Relaxed crystal structures

TlNbTe2 (P-3m1), relaxed in r2SCAN:
{"group": "P-3m1", "cell": {"a": 3.77, "c": 9.193}, "sites": [["Tl", "1a", 0, 0, 0], ["Nb", "1b", 0, 0, 0.5], ["Te", "2d", "1/3", "2/3", 0.3055]]}

HgTiTe2 (P-3m1), relaxed in r2SCAN:
{"group": "P-3m1", "cell": {"a": 3.769, "c": 9.955}, "sites": [["Hg", "1a", 0, 0, 0], ["Ti", "1b", 0, 0, 0.5], ["Te", "2d", "1/3", "2/3", 0.3277]]}
